Relaxed structures from a DFT study of these cases:
- (cyclopentadienyl)tris(dimethylamido)hafnium adsorbed on a full inhibitor layer of pyrrole (bound by pyrrole → C4H4N* + ½ H2; 4.7 per nm²) on bare W(110)
- the reaction [C4H3N]H* + HfCp(NMe2)3 → [C4H3N]Hf(C5H5)(NMe2)2* + HNMe2 (HfCp(NMe2)3 = (cyclopentadienyl)tris(dimethylamido)hafnium) at a full inhibitor layer of pyrrole (bound by pyrrole → C4H4N* + ½ H2; 4.7 per nm²) on bare W(110)
- the reaction HfCp(NMe2)3 → C11H22HfN3* + H* (by C-H scission; HfCp(NMe2)3 = (cyclopentadienyl)tris(dimethylamido)hafnium) at a full inhibitor layer of pyrrole (bound by pyrrole → C4H4N* + ½ H2; 4.7 per nm²) on bare W(110)
- the reaction HfCp(NMe2)3 → Hf(C5H5)(NMe2)2* + NMe2* (HfCp(NMe2)3 = (cyclopentadienyl)tris(dimethylamido)hafnium) at a full inhibitor layer of pyrrole (bound by pyrrole → C4H4N* + ½ H2; 4.7 per nm²) on bare W(110)
- (cyclopentadienyl)tris(dimethylamido)hafnium adsorbed on a full inhibitor layer of pyrrole (bound by pyrrole → C4H4N* + ½ H2; 4.7 per nm²), less one molecule per cell, on bare W(110)
- the reaction [C4H3N]H* + HfCp(NMe2)3 → [C4H3N]Hf(C5H5)(NMe2)2* + HNMe2 (HfCp(NMe2)3 = (cyclopentadienyl)tris(dimethylamido)hafnium) at a full inhibitor layer of pyrrole (bound by pyrrole → C4H4N* + ½ H2; 4.7 per nm²), less one molecule per cell, on bare W(110)
- the reaction HfCp(NMe2)3 → C11H22HfN3* + H* (by C-H scission; HfCp(NMe2)3 = (cyclopentadienyl)tris(dimethylamido)hafnium) at a full inhibitor layer of pyrrole (bound by pyrrole → C4H4N* + ½ H2; 4.7 per nm²), less one molecule per cell, on bare W(110)
- the reaction HfCp(NMe2)3 → Hf(C5H5)(NMe2)2* + NMe2* (HfCp(NMe2)3 = (cyclopentadienyl)tris(dimethylamido)hafnium) at a full inhibitor layer of pyrrole (bound by pyrrole → C4H4N* + ½ H2; 4.7 per nm²), less one molecule per cell, on bare W(110)

They can include metastable forms and reference structures, such as a clean host or a free molecule. Learned potentials proposed many of the starting structures, and made any amorphous part.

A slab (C39H51HfN10W84), relaxed in r2SCAN+rVV10 with the first 42 atoms held:
185
Lattice="12.9382 0 0 -5.9863 11.47 0 0 0 30" pbc="T T F"
W 3.862 0.273 6
W 11.586 0.819 6
W 6.373 1.365 6
W 1.159 1.912 6
W 8.883 2.458 6
W 3.669 3.004 6
W -1.545 3.55 6
W 6.179 4.096 6
W 0.965 4.643 6
W 8.69 5.189 6
W 3.476 5.735 6
W -1.738 6.281 6
W 5.986 6.827 6
W 0.772 7.374 6
W 8.497 7.92 6
W 3.283 8.466 6
W -1.931 9.012 6
W 5.793 9.558 6
W 0.579 10.104 6
W -4.635 10.651 6
W 3.09 11.197 6
W 0 0 8.235
W 7.724 0.546 8.235
W 2.51 1.092 8.235
W 10.235 1.639 8.235
W 5.021 2.185 8.235
W -0.193 2.731 8.235
W 7.531 3.277 8.235
W 2.317 3.823 8.235
W 10.042 4.37 8.235
W 4.828 4.916 8.235
W -0.386 5.462 8.235
W 7.338 6.008 8.235
W 2.124 6.554 8.235
W -3.09 7.101 8.235
W 4.635 7.647 8.235
W -0.579 8.193 8.235
W 7.145 8.739 8.235
W 1.931 9.285 8.235
W -3.283 9.832 8.235
W 4.441 10.378 8.235
W -0.772 10.924 8.235
W 8.871 2.45 10.441
W 3.652 3.002 10.446
W 6.154 4.073 10.444
W 0.955 4.643 10.434
W 3.85 0.254 10.466
W 11.578 0.817 10.458
W 6.373 1.353 10.452
W 1.146 1.91 10.476
W -1.546 3.567 10.491
W 8.694 5.181 10.474
W 3.477 5.748 10.488
W -1.73 6.282 10.451
W 5.998 6.833 10.469
W 0.784 7.355 10.489
W 8.5 7.947 10.477
W 3.31 8.467 10.464
W -1.921 8.996 10.478
W 5.792 9.539 10.508
W 0.581 10.091 10.455
W -4.638 10.641 10.478
W 3.089 11.181 10.477
W 7.72 0.591 12.634
W 10.208 1.605 12.622
W -0.178 2.813 12.647
W 2.296 3.821 12.641
W 9.988 4.397 12.636
W 4.865 4.928 12.642
W 7.301 5.962 12.567
W 2.131 6.54 12.583
W -3.111 7.095 12.63
W -0.762 10.887 12.614
W 12.9 0.009 12.689
W 2.517 1.104 12.693
W 5.001 2.163 12.676
W 7.534 3.264 12.712
W -0.561 8.157 12.729
W 7.183 8.657 12.744
W 1.943 9.28 12.683
W 4.474 10.356 12.734
W -0.406 5.46 12.823
W -3.265 9.877 12.783
W 4.66 7.616 12.88
C -0.735 1.66 14.322
C 4.28 3.737 14.303
C -3.949 8.357 14.313
C 1.119 10.886 14.318
H -3.202 7.432 14.518
N 10.764 1.579 14.65
C 10.426 0.175 14.727
C 2.47 2.293 14.71
N 2.833 3.684 14.65
C -0.457 9.164 14.747
N -0.317 10.62 14.654
C -0.16 0.41 14.796
C 3.712 1.531 14.779
C 4.843 2.469 14.787
C 8.189 3.598 14.761
C -3.404 9.694 14.808
C 1.827 9.709 14.804
C 5.702 10.909 14.805
C 0.889 8.626 14.864
C -0.24 5.378 14.987
C 4.647 7.365 15.076
C 7.717 8.255 15.065
H 3.705 0.554 15.241
H 5.305 5.352 15.198
H 7.146 7.348 15.213
H 0.8 0.266 15.264
H 7.924 1.562 15.284
H 1.592 2.075 15.305
H 8.496 5.704 15.314
H 1.079 7.682 15.345
H 2.758 9.697 15.33
H 5.767 9.945 15.28
H 10.403 2.203 15.365
H 5.717 2.392 15.418
H 2.471 4.285 15.39
H -1.274 8.837 15.384
H -0.695 11.13 15.448
H 3.586 11.41 15.353
H -2.217 4.812 15.504
N 8.155 2.495 15.622
C 8.424 4.677 15.637
H 1.821 5.925 15.605
N 5.132 6.217 15.704
N -1.274 4.987 15.826
C 0.845 5.539 15.879
N -4.039 10.006 16.002
H 4.092 9.245 16.134
C 7.818 9.188 16.1
C 4.418 8.223 16.177
C 8.312 2.851 16.93
H 9.165 7.219 16.858
H 7.142 9.225 16.943
H 5.336 1.208 17.029
C 8.501 4.218 16.973
H -5.339 11.293 17.002
C -0.885 4.861 17.125
C 5.189 6.318 17.056
H 0.679 10.784 17.122
C 0.448 5.219 17.196
C 4.749 7.583 17.391
H -1.205 7.664 17.363
H 3.694 1.243 17.648
H 1.735 1.758 17.636
H -0.013 1.974 17.736
H 8.269 2.117 17.722
H 5.532 5.493 17.662
C 4.687 0.819 17.821
C -3.37 7.581 17.788
H 0.103 9.265 17.8
N -1.317 10.83 17.814
H 5.508 11.443 17.765
H -1.585 4.565 17.891
H 8.67 4.811 17.86
C 0.046 10.345 17.906
N -5.321 11.443 18.009
H 1.051 5.264 18.091
C -2.018 7.833 18.053
C 0.839 1.433 18.163
Hf -3.178 10.113 18.247
H 4.654 7.984 18.39
H 6.156 9.985 18.544
C 6.26 11.068 18.468
H 5.055 1.22 18.776
C -4.121 7.913 18.945
H 0.504 10.623 18.87
H 7.744 7.819 19.049
H 0.947 1.684 19.216
H 12.048 0.039 19.444
C -1.911 8.295 19.392
C -3.207 8.32 19.95
H -1.001 8.579 19.898
N -3.207 11.208 20.034
H -1.102 11.225 20.236
H -5.271 11.069 20.447
C -2.004 11.306 20.839
C -4.329 11.288 20.941
H -3.458 8.623 20.955
H 1.577 0.813 21.408
H 4.019 0.792 21.382
H -1.96 10.511 21.606
H -4.232 10.569 21.774

A slab (C37H44HfN9W84), relaxed in r2SCAN+rVV10 with the first 42 atoms held:
175
Lattice="12.9382 0 0 -5.9863 11.47 0 0 0 30" pbc="T T F"
W 3.862 0.273 6
W 11.586 0.819 6
W 6.373 1.365 6
W 1.159 1.912 6
W 8.883 2.458 6
W 3.669 3.004 6
W -1.545 3.55 6
W 6.179 4.096 6
W 0.965 4.643 6
W 8.69 5.189 6
W 3.476 5.735 6
W -1.738 6.281 6
W 5.986 6.827 6
W 0.772 7.374 6
W 8.497 7.92 6
W 3.283 8.466 6
W -1.931 9.012 6
W 5.793 9.558 6
W 0.579 10.104 6
W -4.635 10.651 6
W 3.09 11.197 6
W 0 0 8.235
W 7.724 0.546 8.235
W 2.51 1.092 8.235
W 10.235 1.639 8.235
W 5.021 2.185 8.235
W -0.193 2.731 8.235
W 7.531 3.277 8.235
W 2.317 3.823 8.235
W 10.042 4.37 8.235
W 4.828 4.916 8.235
W -0.386 5.462 8.235
W 7.338 6.008 8.235
W 2.124 6.554 8.235
W -3.09 7.101 8.235
W 4.635 7.647 8.235
W -0.579 8.193 8.235
W 7.145 8.739 8.235
W 1.931 9.285 8.235
W -3.283 9.832 8.235
W 4.441 10.378 8.235
W -0.772 10.924 8.235
W 8.872 2.451 10.442
W 3.651 3.002 10.446
W 6.155 4.072 10.445
W 0.955 4.644 10.435
W 3.85 0.256 10.466
W 11.578 0.817 10.458
W 6.373 1.351 10.452
W 1.146 1.91 10.476
W -1.546 3.568 10.493
W 8.696 5.181 10.474
W 3.477 5.748 10.489
W -1.73 6.282 10.452
W 5.997 6.831 10.467
W 0.783 7.356 10.492
W 8.497 7.945 10.474
W 3.308 8.468 10.467
W -1.921 8.996 10.475
W 5.791 9.538 10.509
W 0.582 10.09 10.457
W -4.637 10.643 10.474
W 3.09 11.18 10.478
W 7.724 0.595 12.633
W 10.213 1.602 12.626
W -0.177 2.818 12.649
W 2.299 3.818 12.644
W 9.985 4.398 12.648
W 4.868 4.925 12.641
W 7.297 5.961 12.567
W 2.134 6.54 12.584
W -3.115 7.099 12.63
W -0.767 10.886 12.614
W 12.911 0.01 12.696
W 2.514 1.105 12.698
W 5.003 2.161 12.675
W 7.534 3.267 12.702
W -0.564 8.164 12.732
W 7.18 8.653 12.726
W 1.94 9.281 12.692
W 4.481 10.354 12.736
W -0.405 5.46 12.82
W -3.272 9.875 12.76
W 4.66 7.613 12.883
C -0.738 1.661 14.311
C 4.3 3.73 14.308
C -3.982 8.359 14.318
C 1.128 10.902 14.322
H -3.189 7.455 14.5
N 10.763 1.575 14.648
C 10.433 0.17 14.722
C 2.477 2.303 14.717
N 2.852 3.689 14.653
C 8.256 3.672 14.721
C -0.476 9.209 14.743
N -0.312 10.662 14.653
C -0.143 0.414 14.784
C 3.71 1.529 14.772
C 4.854 2.454 14.786
C -3.449 9.706 14.775
C 1.816 9.718 14.817
C 5.716 10.909 14.785
C 0.859 8.65 14.873
C -0.191 5.384 14.973
C 4.621 7.363 15.07
C 7.734 8.21 15.141
H 5.205 5.327 15.22
H 3.699 0.564 15.257
H 7.979 1.646 15.278
H 1.607 2.086 15.325
H 8.587 5.785 15.252
H 7.141 7.314 15.251
H 5.794 9.954 15.275
H 0.734 0.31 15.404
H 10.411 2.192 15.374
H 5.722 2.354 15.424
H 2.491 4.296 15.389
H 1.028 7.703 15.355
H -1.306 8.885 15.363
H 2.743 9.689 15.35
H -0.68 11.198 15.436
H 3.599 11.4 15.353
H -2.142 4.781 15.533
H 1.875 5.975 15.541
N 8.213 2.582 15.602
C 8.506 4.762 15.582
N 5.066 6.207 15.714
N -1.2 4.987 15.839
C 0.909 5.58 15.841
N -4.076 10.028 15.964
H 4.143 9.279 16.093
C 4.427 8.247 16.156
C 7.818 9.155 16.151
H -2.802 7.225 16.77
C 8.379 2.958 16.902
C 8.584 4.322 16.923
H 7.171 9.226 17.018
C -0.786 4.903 17.132
C 5.134 6.333 17.063
H 6.301 0.645 17.183
C 0.541 5.287 17.172
H 4.544 2.195 17.327
C 4.745 7.621 17.378
H 6.731 11.298 17.466
H -0.52 8.328 17.594
H 8.338 2.237 17.705
H 5.451 5.508 17.684
C -2.652 7.734 17.711
H 0.121 10.437 17.7
N 4.356 0.146 17.834
H 8.769 4.926 17.799
H 2.953 1.731 17.938
H -1.462 4.599 17.917
Hf -3.153 10.243 17.895
C -0.189 11.459 17.909
C 4.024 1.556 18.049
H 1.159 5.362 18.054
C -1.45 8.333 18.142
H 4.692 8.052 18.366
C 0.021 0.168 18.473
H -0.142 1.256 18.496
H 8.284 7.593 18.678
C -3.625 7.923 18.721
N -4.596 11.318 18.822
H 6.181 0.274 18.902
H 4.328 1.88 19.055
H 6.259 11.182 19.175
C -1.676 8.901 19.42
C -3.02 8.64 19.783
H -0.948 9.434 20.015
C 1.725 0.353 20.142
H 1.6 1.444 20.191
H 2.769 0.137 20.396
H -3.504 8.94 20.701
H -4.895 11.377 20.922

A slab (C35H47HfN9W84), relaxed in r2SCAN+rVV10 with the first 42 atoms held:
176
Lattice="12.9382 0 0 -5.9863 11.47 0 0 0 30" pbc="T T F"
W 3.862 0.273 6
W 11.586 0.819 6
W 6.373 1.365 6
W 1.159 1.912 6
W 8.883 2.458 6
W 3.669 3.004 6
W -1.545 3.55 6
W 6.179 4.096 6
W 0.965 4.643 6
W 8.69 5.189 6
W 3.476 5.735 6
W -1.738 6.281 6
W 5.986 6.827 6
W 0.772 7.374 6
W 8.497 7.92 6
W 3.283 8.466 6
W -1.931 9.012 6
W 5.793 9.558 6
W 0.579 10.104 6
W -4.635 10.651 6
W 3.09 11.197 6
W 0 0 8.235
W 7.724 0.546 8.235
W 2.51 1.092 8.235
W 10.235 1.639 8.235
W 5.021 2.185 8.235
W -0.193 2.731 8.235
W 7.531 3.277 8.235
W 2.317 3.823 8.235
W 10.042 4.37 8.235
W 4.828 4.916 8.235
W -0.386 5.462 8.235
W 7.338 6.008 8.235
W 2.124 6.554 8.235
W -3.09 7.101 8.235
W 4.635 7.647 8.235
W -0.579 8.193 8.235
W 7.145 8.739 8.235
W 1.931 9.285 8.235
W -3.283 9.832 8.235
W 4.441 10.378 8.235
W -0.772 10.924 8.235
W 8.866 2.45 10.436
W 0.953 4.636 10.432
W -1.73 6.293 10.448
W 3.865 0.276 10.452
W 11.575 0.822 10.463
W 6.38 1.37 10.478
W 1.144 1.908 10.485
W 3.663 3.004 10.467
W -1.546 3.552 10.487
W 6.164 4.089 10.499
W 8.681 5.172 10.48
W 3.463 5.714 10.472
W 5.99 6.822 10.473
W 0.774 7.355 10.48
W 8.491 7.924 10.465
W 3.305 8.465 10.46
W -1.927 8.999 10.476
W 5.804 9.561 10.462
W 0.576 10.095 10.459
W -4.629 10.645 10.467
W 3.091 11.185 10.482
W 10.001 4.349 12.543
W 7.747 0.579 12.63
W 2.121 6.511 12.576
W 4.624 7.625 12.587
W -3.254 9.873 12.64
W -0.772 10.887 12.647
W 2.502 1.08 12.701
W 10.209 1.617 12.666
W 4.982 2.169 12.712
W -0.194 2.777 12.687
W 2.291 3.813 12.655
W 4.849 4.938 12.73
W 7.337 5.992 12.739
W -3.082 7.092 12.675
W -0.549 8.163 12.738
W 7.143 8.701 12.674
W 1.944 9.254 12.709
W 4.457 10.362 12.726
W 6.927 11.458 12.696
W 7.532 3.259 12.845
W -0.393 5.438 12.76
C -0.749 1.547 14.332
C -3.751 8.702 14.334
C 1.228 10.86 14.319
C 4.219 3.724 14.371
N 10.749 1.453 14.694
N 2.761 3.696 14.689
C 7.446 7.157 14.717
N 7.744 8.578 14.69
C -0.529 9.338 14.74
N -0.222 10.756 14.671
C 10.438 0.04 14.759
C -0.139 0.296 14.815
C 3.566 1.522 14.833
C 2.36 2.319 14.752
C 4.727 2.414 14.829
C 8.743 6.448 14.758
C -3.132 7.448 14.785
C 0.75 8.623 14.817
C 1.831 9.611 14.809
C 5.715 10.798 14.835
C -0.526 5.028 14.886
C 7.619 3.239 15.019
H 10.472 4.204 15.146
H 3.547 0.551 15.312
H 8.182 1.236 15.296
H 1.453 2.122 15.307
H 8.817 5.508 15.28
H 0.815 7.677 15.334
H 0.735 0.208 15.447
H 2.391 4.311 15.408
H 6.647 6.907 15.403
H -2.243 7.323 15.389
H -1.374 9.089 15.372
H 2.706 9.518 15.434
H 5.762 9.854 15.354
H 3.619 11.235 15.394
H -0.515 11.342 15.449
H 10.427 2.03 15.466
H 5.564 2.297 15.502
H 7.459 9.065 15.542
N -1.629 4.558 15.589
H 4.529 6.526 15.571
N 8.049 2.131 15.758
H 6.643 5.046 15.809
H 1.355 5.796 15.754
C 0.386 5.343 15.917
C 7.122 4.104 16.012
H 4.513 8.248 16.002
H 3.054 7.276 16.194
C 4.151 7.257 16.305
C -1.45 4.572 16.941
C 7.797 2.267 17.094
H 8.853 7.587 17.075
H -4.106 9.973 17.096
C -0.187 5.077 17.181
C 7.24 3.516 17.286
H 4.535 4.857 17.256
H 2.291 10.655 17.307
H 10.351 0.702 17.522
H 10.711 4.236 17.611
N 4.555 6.925 17.665
H -5.483 10.865 17.746
H 8.03 1.482 17.796
H 7.519 6.669 17.78
N 7.244 8.765 17.793
C 8.103 7.589 17.874
H 2.42 9.012 17.938
C -4.881 9.964 17.881
H 3.033 5.484 17.958
C 4.132 5.579 17.982
C 2.745 10.044 18.102
N 4.19 10.141 18.104
H 6.943 3.94 18.234
H 0.259 5.231 18.152
C 10.604 0.03 18.356
H 11.687 0.092 18.489
Hf 5.354 8.537 18.629
H 8.656 7.546 18.827
H -4.349 10.044 18.845
H 4.473 5.28 18.973
H 2.312 10.389 19.058
H 10.133 0.448 19.263
H 6.245 6.092 20.458
H 3.643 6.77 20.642
C 5.854 7.085 20.628
C 4.483 7.442 20.727
H 7.698 8.328 20.748
C 6.621 8.26 20.783
C 4.408 8.834 20.943
C 5.728 9.343 20.964
H 3.503 9.415 21.04
H 6.006 10.38 21.089

A slab (C35H47HfN9W84), relaxed in r2SCAN+rVV10 with the first 42 atoms held:
176
Lattice="12.9382 0 0 -5.9863 11.47 0 0 0 30" pbc="T T F"
W 3.862 0.273 6
W 11.586 0.819 6
W 6.373 1.365 6
W 1.159 1.912 6
W 8.883 2.458 6
W 3.669 3.004 6
W -1.545 3.55 6
W 6.179 4.096 6
W 0.965 4.643 6
W 8.69 5.189 6
W 3.476 5.735 6
W -1.738 6.281 6
W 5.986 6.827 6
W 0.772 7.374 6
W 8.497 7.92 6
W 3.283 8.466 6
W -1.931 9.012 6
W 5.793 9.558 6
W 0.579 10.104 6
W -4.635 10.651 6
W 3.09 11.197 6
W 0 0 8.235
W 7.724 0.546 8.235
W 2.51 1.092 8.235
W 10.235 1.639 8.235
W 5.021 2.185 8.235
W -0.193 2.731 8.235
W 7.531 3.277 8.235
W 2.317 3.823 8.235
W 10.042 4.37 8.235
W 4.828 4.916 8.235
W -0.386 5.462 8.235
W 7.338 6.008 8.235
W 2.124 6.554 8.235
W -3.09 7.101 8.235
W 4.635 7.647 8.235
W -0.579 8.193 8.235
W 7.145 8.739 8.235
W 1.931 9.285 8.235
W -3.283 9.832 8.235
W 4.441 10.378 8.235
W -0.772 10.924 8.235
W 8.869 2.452 10.443
W -1.724 6.29 10.449
W 3.865 0.281 10.454
W 11.583 0.824 10.48
W 6.379 1.372 10.479
W 1.14 1.901 10.488
W 3.654 3.007 10.472
W -1.549 3.537 10.496
W 6.166 4.087 10.499
W 0.936 4.621 10.46
W 8.686 5.17 10.489
W 3.462 5.714 10.468
W 5.992 6.82 10.47
W 0.784 7.37 10.461
W 8.493 7.923 10.46
W 3.307 8.465 10.457
W -1.925 9.003 10.471
W 5.805 9.556 10.455
W 0.576 10.102 10.459
W -4.63 10.644 10.461
W 3.09 11.184 10.478
W 7.748 0.568 12.638
W 10.023 4.335 12.567
W -0.384 5.505 12.631
W 2.131 6.524 12.567
W 4.624 7.622 12.583
W -3.253 9.885 12.63
W -0.774 10.893 12.65
W 2.476 1.087 12.689
W 10.207 1.599 12.663
W 4.978 2.167 12.715
W 2.285 3.825 12.67
W 4.859 4.938 12.726
W 7.337 5.993 12.731
W -3.084 7.102 12.671
W -0.557 8.174 12.729
W 7.139 8.698 12.667
W 1.934 9.258 12.706
W 4.438 10.333 12.721
W 6.906 11.445 12.681
W 7.546 3.254 12.844
W -0.21 2.813 12.86
C 12.153 1.401 14.342
C -3.762 8.712 14.32
C 1.233 10.838 14.331
C 4.249 3.721 14.364
C -0.802 4.212 14.513
N 10.716 1.3 14.707
C 2.365 2.328 14.729
N 2.785 3.712 14.698
C 8.695 6.464 14.731
C 7.413 7.193 14.699
N 7.737 8.605 14.676
C -0.534 9.312 14.739
N -0.223 10.733 14.676
C 12.775 0.178 14.843
C 3.581 1.521 14.796
C 4.742 2.41 14.83
C -3.162 7.451 14.773
C 0.748 8.599 14.812
C 1.826 9.583 14.814
C 4.447 11.354 14.8
H 10.104 3.56 14.914
C 5.706 10.682 14.922
C 7.615 3.219 15.026
H 0.967 5.372 15.136
N -2.031 4.116 15.214
H 8.755 5.516 15.236
H 3.559 0.548 15.273
H 8.163 1.21 15.303
H 1.484 2.123 15.327
C -0.055 5.094 15.331
H 0.827 7.645 15.315
H 0.773 0.091 15.379
H 6.603 6.949 15.375
H -2.29 7.324 15.398
H -1.378 9.064 15.372
H 2.707 9.465 15.425
H 5.757 9.718 15.402
H 3.599 11.085 15.416
H 10.442 1.839 15.526
H 5.569 2.278 15.512
H 2.509 4.285 15.488
H 7.455 9.107 15.516
H -0.513 11.312 15.461
H 4.52 6.352 15.624
N 8.035 2.107 15.766
H 6.66 5.037 15.818
C 7.129 4.09 16.02
H 4.421 8.075 16.041
H 2.99 7.05 16.168
C 4.082 7.072 16.334
C -2.022 4.835 16.372
C -0.81 5.472 16.471
H 10.057 4.83 17.026
C 7.784 2.245 17.104
H 8.722 7.493 17.078
H -4.236 9.862 17.16
C 7.24 3.499 17.295
H 4.467 4.69 17.335
H -0.491 6.109 17.282
H 2.148 10.529 17.344
H 10.248 0.516 17.596
N 4.425 6.763 17.715
H 8.012 1.457 17.805
H 7.402 6.55 17.777
N 7.109 8.642 17.83
H 7.307 10.743 17.786
H 2.915 5.302 17.941
C 7.978 7.473 17.884
H 2.248 8.857 17.9
C -5.026 9.846 17.93
C 4.011 5.414 18.026
C 2.578 9.877 18.118
H 6.946 3.924 18.244
N 4.023 9.956 18.152
C 4.463 11.304 18.436
H 5.541 11.343 18.619
Hf 5.223 8.378 18.67
H 8.538 7.418 18.833
H -4.509 9.93 18.903
H 4.296 5.135 19.04
H 2.131 10.182 19.081
H 9.948 0.253 19.325
H 6.06 5.907 20.494
H 3.481 6.657 20.695
C 5.699 6.91 20.667
C 4.339 7.306 20.774
C 6.5 8.062 20.818
H 7.578 8.099 20.777
C 4.305 8.699 20.992
C 5.64 9.17 21.004
H 3.417 9.305 21.099
H 5.948 10.199 21.129

A slab (C35H47HfN9W84), relaxed in r2SCAN+rVV10 with the first 42 atoms held:
176
Lattice="12.9382 0 0 -5.9863 11.47 0 0 0 30" pbc="T T F"
W 3.862 0.273 6
W 11.586 0.819 6
W 6.373 1.365 6
W 1.159 1.912 6
W 8.883 2.458 6
W 3.669 3.004 6
W -1.545 3.55 6
W 6.179 4.096 6
W 0.965 4.643 6
W 8.69 5.189 6
W 3.476 5.735 6
W -1.738 6.281 6
W 5.986 6.827 6
W 0.772 7.374 6
W 8.497 7.92 6
W 3.283 8.466 6
W -1.931 9.012 6
W 5.793 9.558 6
W 0.579 10.104 6
W -4.635 10.651 6
W 3.09 11.197 6
W 0 0 8.235
W 7.724 0.546 8.235
W 2.51 1.092 8.235
W 10.235 1.639 8.235
W 5.021 2.185 8.235
W -0.193 2.731 8.235
W 7.531 3.277 8.235
W 2.317 3.823 8.235
W 10.042 4.37 8.235
W 4.828 4.916 8.235
W -0.386 5.462 8.235
W 7.338 6.008 8.235
W 2.124 6.554 8.235
W -3.09 7.101 8.235
W 4.635 7.647 8.235
W -0.579 8.193 8.235
W 7.145 8.739 8.235
W 1.931 9.285 8.235
W -3.283 9.832 8.235
W 4.441 10.378 8.235
W -0.772 10.924 8.235
W 8.865 2.451 10.435
W 0.955 4.633 10.431
W -1.728 6.289 10.445
W 3.863 0.276 10.452
W 11.575 0.817 10.463
W 6.379 1.371 10.474
W 1.144 1.905 10.481
W 3.663 3.007 10.47
W -1.546 3.551 10.485
W 6.165 4.091 10.496
W 8.682 5.169 10.478
W 3.47 5.72 10.478
W 5.991 6.823 10.482
W 0.773 7.357 10.476
W 8.491 7.922 10.464
W 3.304 8.466 10.466
W -1.928 8.998 10.476
W 5.8 9.554 10.469
W 0.574 10.095 10.455
W -4.631 10.642 10.466
W 3.091 11.181 10.482
W 10.007 4.345 12.545
W 7.742 0.584 12.618
W 2.283 3.789 12.645
W 2.089 6.507 12.573
W 4.635 7.638 12.647
W -3.259 9.869 12.639
W -0.78 10.887 12.64
W 2.494 1.07 12.704
W 10.209 1.616 12.66
W 4.973 2.175 12.706
W -0.2 2.773 12.679
W 7.353 5.984 12.738
W -3.074 7.088 12.672
W -0.539 8.161 12.731
W 7.146 8.693 12.675
W 1.933 9.268 12.719
W 4.454 10.354 12.733
W 6.933 11.455 12.697
W 7.533 3.256 12.835
W 4.869 4.934 12.76
W -0.39 5.432 12.765
H 3.78 6.289 13.685
C -0.749 1.558 14.333
C -3.74 8.687 14.332
C 1.184 10.883 14.302
C 4.222 3.691 14.37
C 10.461 0.017 14.749
N 10.748 1.438 14.688
N 2.762 3.688 14.679
C 7.473 7.122 14.712
N 7.758 8.547 14.689
C -0.583 9.38 14.72
N -0.264 10.792 14.662
C -0.119 0.318 14.818
C 2.349 2.316 14.757
C 4.715 2.385 14.836
C 8.78 6.428 14.753
C -3.109 7.441 14.785
C 0.691 8.649 14.797
C 1.781 9.636 14.804
C 5.759 10.804 14.826
C 3.542 1.509 14.854
C -0.476 5.081 14.911
C 7.644 3.187 15.021
H 10.552 4.213 15.187
H 3.508 0.538 15.333
H 8.137 1.16 15.256
H 1.433 2.136 15.301
H 8.87 5.483 15.265
H 0.742 7.714 15.337
H -1.437 9.135 15.34
H 5.836 9.85 15.317
H 0.763 0.237 15.442
H 2.38 4.313 15.384
H 6.657 6.864 15.377
H -2.205 7.318 15.367
H 3.647 11.205 15.389
H -0.562 11.386 15.43
H 10.405 2.009 15.456
H 5.568 2.262 15.489
H 3.28 7.339 15.489
H 7.484 9.042 15.537
H 2.592 9.577 15.512
N -1.553 4.58 15.627
N 8.053 2.056 15.734
H 1.408 5.871 15.753
H 4.316 8.843 15.817
H 6.795 5.029 15.861
C 0.453 5.392 15.928
C 7.224 4.061 16.039
C 4.135 7.791 15.978
H 4.571 5.253 16.182
C -1.345 4.562 16.977
N 4.746 7.182 17
C 7.863 2.187 17.08
C 4.399 5.769 17.134
H 9.008 7.269 17.101
H -3.759 9.68 17.082
C -0.086 5.082 17.199
C 7.368 3.456 17.305
H 10.803 0.746 17.372
H 3.34 5.654 17.403
H 2.826 10.727 17.368
H -2.099 4.191 17.655
H 8.096 1.387 17.766
H 7.613 6.479 17.819
H 5.006 5.286 17.896
C 8.296 7.328 17.929
N 7.574 8.595 17.911
H -4.951 10.664 17.937
C -4.431 9.705 17.953
H 12.286 0.201 18.145
C 11.2 0.156 18.209
H 0.378 5.222 18.165
H 2.909 9.19 18.214
C 3.284 10.22 18.227
N 4.735 10.261 18.153
H 7.141 3.879 18.273
Hf 5.627 8.475 18.488
H 8.86 7.195 18.865
H -3.797 9.674 18.853
H 10.887 0.658 19.137
H 2.907 10.706 19.141
H 3.618 6.38 19.837
H 6.211 5.66 19.886
C 5.81 6.613 20.196
C 4.442 6.996 20.166
C 6.555 7.7 20.701
C 4.346 8.309 20.674
H 7.625 7.728 20.835
H 3.441 8.887 20.774
C 5.653 8.754 20.984
H 5.916 9.728 21.371
